Relaxed structures: P4/mmm TiAl(101) on Pmc21 AlGaN2(100) [wurtzite (11-20)]

2 cells of TiAl(101) on 1 of AlGaN2(100), with [10-1] along [001]; the film is strained by +3.1% and −3.2% in the plane and +0.4% along its normal. The learned potential PET-MAD placed the film on the substrate, for up to three pairs of terminations. DFT then relaxed up to 6 Å on each side of the interface, with the rest of the substrate held and the rest of the film rigid, and the same atoms of each slab alone.

The interface (22 Al, 12 Ga, 24 N and 10 Ti atoms), relaxed in r2SCAN+rVV10:
68
Lattice="5.0877 0 0 0 5.4351 0 0 0 43.2" pbc="T T F"
N 3.234 1.844 7.332
N 0.689 3.591 7.332
Al 4.994 1.993 7.543
Al 2.449 3.441 7.547
Ga 2.554 0.9 8.848
Ga 0.01 4.534 8.849
N 0.597 0.937 8.9
N 3.14 4.497 8.901
Al 0.003 1.819 10.49
N 3.195 1.841 10.466
N 0.65 3.593 10.466
Al 2.546 3.615 10.491
N 0.588 0.94 12.043
Ga 2.547 0.913 12.04
Ga 0.003 4.521 12.04
N 3.132 4.494 12.044
Al 0 1.816 13.608
N 3.199 1.854 13.608
N 0.655 3.581 13.608
Al 2.544 3.619 13.608
N 0.58 0.944 15.179
Ga 2.542 0.915 15.179
N 3.124 4.491 15.179
Ga 5.086 4.52 15.179
Al 0 1.816 16.75
N 3.199 1.854 16.75
N 0.655 3.581 16.75
Al 2.544 3.619 16.75
N 0.58 0.944 18.321
Ga 2.542 0.915 18.321
N 3.124 4.491 18.321
Ga 5.086 4.52 18.321
Al 0.005 1.822 19.884
N 3.204 1.858 19.88
N 0.66 3.589 19.895
Al 2.552 3.625 19.902
N 0.598 0.943 21.441
Ga 2.548 0.922 21.441
Ga 0.01 4.53 21.46
N 3.14 4.505 21.486
Al 0.025 1.81 23.016
N 3.234 1.886 22.975
N 0.683 3.569 23.023
Al 2.569 3.642 23.079
N 0.63 0.89 24.504
Ga 2.585 1.019 24.551
Ga 0.039 4.478 24.573
N 3.145 4.478 24.699
Al 0.764 1.176 26.435
Ti 3.427 5.153 26.612
Ti 3.32 2.493 26.714
Al 0.792 3.816 26.885
Al 4.341 1.144 28.933
Ti 1.797 2.492 28.997
Al 4.312 3.861 28.996
Ti 1.762 5.243 28.951
Al 2.757 1.143 31.277
Ti 0.214 2.502 31.277
Al 2.757 3.861 31.277
Ti 0.214 5.22 31.277
Al 1.152 1.143 33.599
Ti 3.695 2.501 33.57
Al 1.152 3.861 33.599
Ti 3.695 5.219 33.57
Ti 2.084 2.501 35.855
Ti 2.084 5.218 35.855
Al 4.65 1.14 35.971
Al 4.65 3.857 35.971

The strained slab of P4/mmm TiAl(101) alone (10 Al and 10 Ti atoms), relaxed in r2SCAN+rVV10:
20
Lattice="5.0877 0 0 0 5.4351 0 0 0 22.4" pbc="T T F"
Al 1.02 1.234 6.51
Al 1.02 3.952 6.509
Ti 3.575 2.594 6.642
Ti 3.576 5.31 6.641
Al 4.549 1.236 8.88
Ti 1.99 2.595 8.902
Al 4.549 3.953 8.88
Ti 1.991 5.312 8.902
Al 2.968 1.236 11.199
Ti 0.424 2.595 11.199
Al 2.968 3.954 11.199
Ti 0.424 5.313 11.199
Al 1.362 1.236 13.52
Ti 3.905 2.594 13.492
Al 1.362 3.954 13.52
Ti 3.905 5.311 13.492
Ti 2.294 2.594 15.777
Ti 2.294 5.311 15.777
Al 4.86 1.233 15.892
Al 4.86 3.95 15.892

The interface (22 Al, 12 Ga, 24 N and 10 Ti atoms), relaxed in r2SCAN+rVV10:
68
Lattice="5.0877 0 0 0 5.4351 0 0 0 43.2" pbc="T T F"
N 0.616 0.947 7.327
N 3.158 4.485 7.328
Ga 2.424 0.736 7.507
Ga 4.968 4.695 7.507
Al 0.004 1.836 8.835
Al 2.545 3.597 8.834
N 3.204 1.845 8.86
N 0.656 3.588 8.861
N 0.579 0.953 10.437
N 3.122 4.481 10.436
Ga 2.541 0.906 10.46
Ga 5.083 4.528 10.461
N 3.194 1.85 12.01
Al 5.086 1.818 12.012
N 0.649 3.585 12.011
Al 2.541 3.617 12.011
N 0.58 0.944 13.579
Ga 2.542 0.915 13.579
N 3.124 4.491 13.579
Ga 5.086 4.52 13.579
Al 0 1.816 15.15
N 3.199 1.854 15.15
N 0.655 3.581 15.15
Al 2.544 3.619 15.15
N 0.58 0.944 16.721
Ga 2.542 0.915 16.721
N 3.124 4.491 16.721
Ga 5.086 4.52 16.721
Al 0 1.816 18.292
N 3.199 1.854 18.292
N 0.655 3.581 18.292
Al 2.544 3.619 18.292
N 3.139 4.505 19.844
N 0.594 0.948 19.861
Ga 2.554 0.924 19.879
Ga 0.008 4.528 19.855
Al 0.022 1.831 21.428
N 0.674 3.595 21.412
Al 2.561 3.635 21.406
N 3.216 1.866 21.464
N 3.177 4.539 22.938
N 0.621 0.943 22.991
Ga 0.033 4.535 22.994
Ga 2.573 0.945 23.075
Al 0.026 1.836 24.517
N 0.727 3.555 24.472
Al 2.584 3.65 24.458
N 3.241 1.857 24.699
Al 0.788 4.035 26.39
Ti 3.452 2.634 26.713
Ti 3.343 5.386 26.693
Al 0.796 1.228 26.92
Al 4.335 1.306 29.032
Ti 1.769 2.683 28.98
Al 4.372 4.037 28.963
Ti 1.841 5.371 29.035
Al 2.786 1.304 31.311
Ti 0.242 2.662 31.311
Al 2.786 4.021 31.311
Ti 0.242 5.38 31.311
Al 1.18 1.304 33.633
Ti 3.724 2.661 33.604
Al 1.18 4.021 33.633
Ti 3.724 5.379 33.604
Ti 2.112 2.661 35.889
Ti 2.112 5.378 35.889
Al 4.678 1.3 36.005
Al 4.678 4.018 36.005
